Relaxed crystal structures

Sr3SbBO3 (P63/mmc), relaxed in r2SCANh:
{"group": "P6_3/mmc", "cell": {"a": 5.338, "c": 13.662}, "sites": [["Sr", "2b", 0, 0, 0.25], ["Sr", "4f", "1/3", "2/3", 0.6114], ["Sb", "2a", 0, 0, 0], ["B", "2c", "1/3", "2/3", 0.25], ["O", "6h", 0.4827, 0.9654, 0.25]]}

Sr24Sb8(BSeO2)(BO3)7 (Amm2), relaxed in r2SCANh:
{"group": "Amm2", "cell": {"a": 13.658, "b": 10.748, "c": 18.851}, "sites": [["Sr", "2a", 0, 0, 0], ["Sr", "2a", 0, 0, 0.4999], ["Sr", "2b", 0.5, 0, 0.0032], ["Sr", "2b", 0.5, 0, 0.5153], ["Sr", "4c", 0.1372, 0, 0.8337], ["Sr", "4c", 0.1385, 0, 0.3345], ["Sr", "4c", 0.3488, 0, 0.1585], ["Sr", "4c", 0.3554, 0, 0.6689], ["Sr", "4d", 0, 0.2499, 0.2508], ["Sr", "4e", 0.5, 0.2328, 0.7476], ["Sr", "8f", 0.1364, 0.2485, 0.5846], ["Sr", "8f", 0.3615, 0.2496, 0.9213], ["Sb", "4c", 0.2474, 0, 0.9986], ["Sb", "4c", 0.2484, 0, 0.5029], ["Sb", "8f", 0.2488, 0.2486, 0.7509], ["B", "2a", 0, 0, 0.1678], ["B", "2a", 0, 0, 0.6677], ["B", "2b", 0.5, 0, 0.3664], ["B", "2b", 0.5, 0, 0.8364], ["B", "4d", 0, 0.2498, 0.4176], ["B", "4e", 0.5, 0.2465, 0.0872], ["O", "2a", 0, 0, 0.2413], ["O", "2a", 0, 0, 0.7412], ["O", "2b", 0.5, 0, 0.7624], ["O", "4d", 0, 0.1114, 0.1309], ["O", "4d", 0, 0.1114, 0.6309], ["O", "4d", 0, 0.1382, 0.3809], ["O", "4d", 0, 0.1388, 0.8808], ["O", "4d", 0, 0.2499, 0.4912], ["O", "4e", 0.5, 0.111, 0.3986], ["O", "4e", 0.5, 0.1116, 0.8727], ["O", "4e", 0.5, 0.1355, 0.1231], ["O", "4e", 0.5, 0.1408, 0.6246], ["O", "4e", 0.5, 0.2461, 0.0144], ["Se", "2b", 0.5, 0, 0.2646]]}

Sr24AlSb8O3(BO3)7 (P-6m2), relaxed in r2SCANh:
{"group": "P-6m2", "cell": {"a": 10.77, "c": 13.598}, "sites": [["Sr", "1a", 0, 0, 0], ["Sr", "1b", 0, 0, 0.5], ["Sr", "2h", "1/3", "2/3", 0.3612], ["Sr", "2i", "2/3", "1/3", 0.1399], ["Sr", "3j", 0.5037, 0.4963, 0], ["Sr", "3k", 0.4996, 0.5004, 0.5], ["Sr", "6n", 0.163, 0.837, 0.1392], ["Sr", "6n", 0.8331, 0.1669, 0.362], ["Al", "1c", "1/3", "2/3", 0], ["Sb", "2g", 0, 0, 0.2518], ["Sb", "6n", 0.4996, 0.5004, 0.2497], ["B", "1f", "2/3", "1/3", 0.5], ["B", "3j", 0.8332, 0.1668, 0], ["B", "3k", 0.1667, 0.8333, 0.5], ["O", "3j", 0.2442, 0.7558, 0], ["O", "3j", 0.7586, 0.2414, 0], ["O", "3k", 0.2409, 0.7591, 0.5], ["O", "3k", 0.7408, 0.2592, 0.5], ["O", "6l", 0.2595, 0.0196, 0], ["O", "6m", 0.0184, 0.2593, 0.5]]}

Sr24InSb8O3(BO3)7 (P-6m2), relaxed in r2SCANh:
{"group": "P-6m2", "cell": {"a": 10.86, "c": 13.561}, "sites": [["Sr", "1a", 0, 0, 0], ["Sr", "1b", 0, 0, 0.5], ["Sr", "2h", "1/3", "2/3", 0.3611], ["Sr", "2i", "2/3", "1/3", 0.1401], ["Sr", "3j", 0.5059, 0.4941, 0], ["Sr", "3k", 0.4992, 0.5008, 0.5], ["Sr", "6n", 0.1598, 0.8402, 0.1411], ["Sr", "6n", 0.8328, 0.1672, 0.3628], ["In", "1c", "1/3", "2/3", 0], ["Sb", "2g", 0, 0, 0.2539], ["Sb", "6n", 0.4992, 0.5008, 0.2496], ["B", "1f", "2/3", "1/3", 0.5], ["B", "3j", 0.8331, 0.1669, 0], ["B", "3k", 0.1668, 0.8332, 0.5], ["O", "3j", 0.2317, 0.7683, 0], ["O", "3j", 0.7586, 0.2414, 0], ["O", "3k", 0.2405, 0.7595, 0.5], ["O", "3k", 0.7403, 0.2597, 0.5], ["O", "6l", 0.2604, 0.0216, 0], ["O", "6m", 0.0194, 0.2599, 0.5]]}

Sr24Sb8Po(BO2)(BO3)7 (Amm2), relaxed in r2SCAN:
{"group": "Amm2", "cell": {"a": 13.661, "b": 10.823, "c": 19.127}, "sites": [["Sr", "2a", 0, 0, 0], ["Sr", "2a", 0, 0, 0.4802], ["Sr", "2b", 0.5, 0, 0.0057], ["Sr", "2b", 0.5, 0, 0.5061], ["Sr", "4c", 0.1505, 0, 0.3353], ["Sr", "4c", 0.1556, 0, 0.8492], ["Sr", "4c", 0.3616, 0, 0.6707], ["Sr", "4c", 0.3635, 0, 0.1714], ["Sr", "4d", 0, 0.2227, 0.2592], ["Sr", "4e", 0.5, 0.2498, 0.2548], ["Sr", "8f", 0.138, 0.2495, 0.0816], ["Sr", "8f", 0.3649, 0.2479, 0.4203], ["Sb", "4c", 0.2524, 0, 0.5008], ["Sb", "4c", 0.2535, 0, 0.0069], ["Sb", "8f", 0.2524, 0.2473, 0.2545], ["B", "2a", 0, 0, 0.1664], ["B", "2a", 0, 0, 0.6213], ["B", "2b", 0.5, 0, 0.3372], ["B", "2b", 0.5, 0, 0.8372], ["B", "4d", 0, 0.243, 0.9152], ["B", "4e", 0.5, 0.2497, 0.5874], ["Po", "2a", 0, 0, 0.7338], ["O", "2a", 0, 0, 0.2399], ["O", "2b", 0.5, 0, 0.2644], ["O", "2b", 0.5, 0, 0.7642], ["O", "4d", 0, 0.1105, 0.5908], ["O", "4d", 0, 0.1115, 0.1308], ["O", "4d", 0, 0.1339, 0.8785], ["O", "4d", 0, 0.143, 0.3788], ["O", "4d", 0, 0.2394, 0.9868], ["O", "4e", 0.5, 0.111, 0.3737], ["O", "4e", 0.5, 0.1111, 0.8736], ["O", "4e", 0.5, 0.1383, 0.6237], ["O", "4e", 0.5, 0.1392, 0.1237], ["O", "4e", 0.5, 0.2497, 0.5145]]}

Sr24Sb7(BO3)8P (P-3m1), relaxed in r2SCAN:
{"group": "P-3m1", "cell": {"a": 10.668, "c": 13.565}, "sites": [["Sr", "2c", 0, 0, 0.2563], ["Sr", "2d", "1/3", "2/3", 0.1113], ["Sr", "2d", "1/3", "2/3", 0.3897], ["Sr", "6i", 0.1633, 0.8367, 0.607], ["Sr", "6i", 0.1663, 0.8337, 0.8876], ["Sr", "6i", 0.499, 0.501, 0.7485], ["Sb", "1a", 0, 0, 0], ["Sb", "3e", 0.5, 0, 0], ["Sb", "3f", 0.5, 0, 0.5], ["B", "2d", "1/3", "2/3", 0.7469], ["B", "6i", 0.1666, 0.8334, 0.252], ["P", "1b", 0, 0, 0.5], ["O", "6i", 0.2413, 0.7587, 0.2508], ["O", "6i", 0.2584, 0.7416, 0.7472], ["O", "12j", 0.0168, 0.2578, 0.2529]]}

Sr24Sb7(BO3)8As (P-3m1), relaxed in r2SCANh:
{"group": "P-3m1", "cell": {"a": 10.655, "c": 13.58}, "sites": [["Sr", "2c", 0, 0, 0.2544], ["Sr", "2d", "1/3", "2/3", 0.1114], ["Sr", "2d", "1/3", "2/3", 0.3894], ["Sr", "6i", 0.1641, 0.8359, 0.6082], ["Sr", "6i", 0.1665, 0.8335, 0.8878], ["Sr", "6i", 0.4993, 0.5007, 0.7488], ["Sb", "1a", 0, 0, 0], ["Sb", "3e", 0.5, 0, 0], ["Sb", "3f", 0.5, 0, 0.5], ["B", "2d", "1/3", "2/3", 0.7475], ["B", "6i", 0.1666, 0.8334, 0.2515], ["As", "1b", 0, 0, 0.5], ["O", "6i", 0.2413, 0.7587, 0.2506], ["O", "6i", 0.2585, 0.7415, 0.7478], ["O", "12j", 0.017, 0.2581, 0.2521]]}

Sr24Sb8(BTeO2)(BO3)7 (Amm2), relaxed in r2SCANh:
{"group": "Amm2", "cell": {"a": 13.652, "b": 10.791, "c": 19.036}, "sites": [["Sr", "2a", 0, 0, 0], ["Sr", "2a", 0, 0, 0.4997], ["Sr", "2b", 0.5, 0, 0.0051], ["Sr", "2b", 0.5, 0, 0.5228], ["Sr", "4c", 0.1366, 0, 0.8342], ["Sr", "4c", 0.1383, 0, 0.3349], ["Sr", "4c", 0.3457, 0, 0.157], ["Sr", "4c", 0.3512, 0, 0.6699], ["Sr", "4d", 0, 0.2499, 0.7509], ["Sr", "4e", 0.5, 0.225, 0.7465], ["Sr", "8f", 0.1353, 0.2481, 0.5852], ["Sr", "8f", 0.3619, 0.2494, 0.9234], ["Sb", "4c", 0.2467, 0, 0.9988], ["Sb", "4c", 0.2478, 0, 0.5043], ["Sb", "8f", 0.2479, 0.2476, 0.7512], ["B", "2a", 0, 0, 0.1683], ["B", "2a", 0, 0, 0.6683], ["B", "2b", 0.5, 0, 0.3799], ["B", "2b", 0.5, 0, 0.8383], ["B", "4d", 0, 0.2497, 0.4181], ["B", "4e", 0.5, 0.2439, 0.0895], ["O", "2a", 0, 0, 0.2414], ["O", "2a", 0, 0, 0.7412], ["O", "2b", 0.5, 0, 0.7647], ["O", "4d", 0, 0.1111, 0.1318], ["O", "4d", 0, 0.1111, 0.6318], ["O", "4d", 0, 0.1384, 0.3818], ["O", "4d", 0, 0.1392, 0.8817], ["O", "4d", 0, 0.2498, 0.4912], ["O", "4e", 0.5, 0.1105, 0.411], ["O", "4e", 0.5, 0.1115, 0.8741], ["O", "4e", 0.5, 0.1344, 0.1259], ["O", "4e", 0.5, 0.1424, 0.6261], ["O", "4e", 0.5, 0.2411, 0.0176], ["Te", "2b", 0.5, 0, 0.2705]]}

Sr24GaSb8O3(BO3)7 (P-6m2), relaxed in r2SCANh:
{"group": "P-6m2", "cell": {"a": 10.786, "c": 13.597}, "sites": [["Sr", "1a", 0, 0, 0], ["Sr", "1b", 0, 0, 0.5], ["Sr", "2h", "1/3", "2/3", 0.3611], ["Sr", "2i", "2/3", "1/3", 0.1397], ["Sr", "3j", 0.5037, 0.4963, 0], ["Sr", "3k", 0.4995, 0.5005, 0.5], ["Sr", "6n", 0.1621, 0.8379, 0.1402], ["Sr", "6n", 0.833, 0.167, 0.3622], ["Ga", "1c", "1/3", "2/3", 0], ["Sb", "2g", 0, 0, 0.2524], ["Sb", "6n", 0.4996, 0.5004, 0.2497], ["B", "1f", "2/3", "1/3", 0.5], ["B", "3j", 0.8333, 0.1667, 0], ["B", "3k", 0.1667, 0.8333, 0.5], ["O", "3j", 0.2406, 0.7594, 0], ["O", "3j", 0.7587, 0.2413, 0], ["O", "3k", 0.2408, 0.7592, 0.5], ["O", "3k", 0.7407, 0.2593, 0.5], ["O", "6l", 0.2594, 0.0198, 0], ["O", "6m", 0.0185, 0.2594, 0.5]]}

Sr24BiSb7(BO3)8 (P-3m1), relaxed in r2SCANh:
{"group": "P-3m1", "cell": {"a": 10.674, "c": 13.685}, "sites": [["Sr", "2c", 0, 0, 0.2511], ["Sr", "2d", "1/3", "2/3", 0.1114], ["Sr", "2d", "1/3", "2/3", 0.3887], ["Sr", "6i", 0.1667, 0.8333, 0.611], ["Sr", "6i", 0.1674, 0.8326, 0.8878], ["Sr", "6i", 0.4998, 0.5002, 0.2504], ["Bi", "1a", 0, 0, 0], ["Sb", "1b", 0, 0, 0.5], ["Sb", "3e", 0.5, 0, 0], ["Sb", "3f", 0.5, 0, 0.5], ["B", "2d", "1/3", "2/3", 0.7492], ["B", "6i", 0.1667, 0.8333, 0.2504], ["O", "6i", 0.2414, 0.7586, 0.2501], ["O", "6i", 0.2587, 0.7413, 0.7492], ["O", "12j", 0.0173, 0.2588, 0.2505]]}
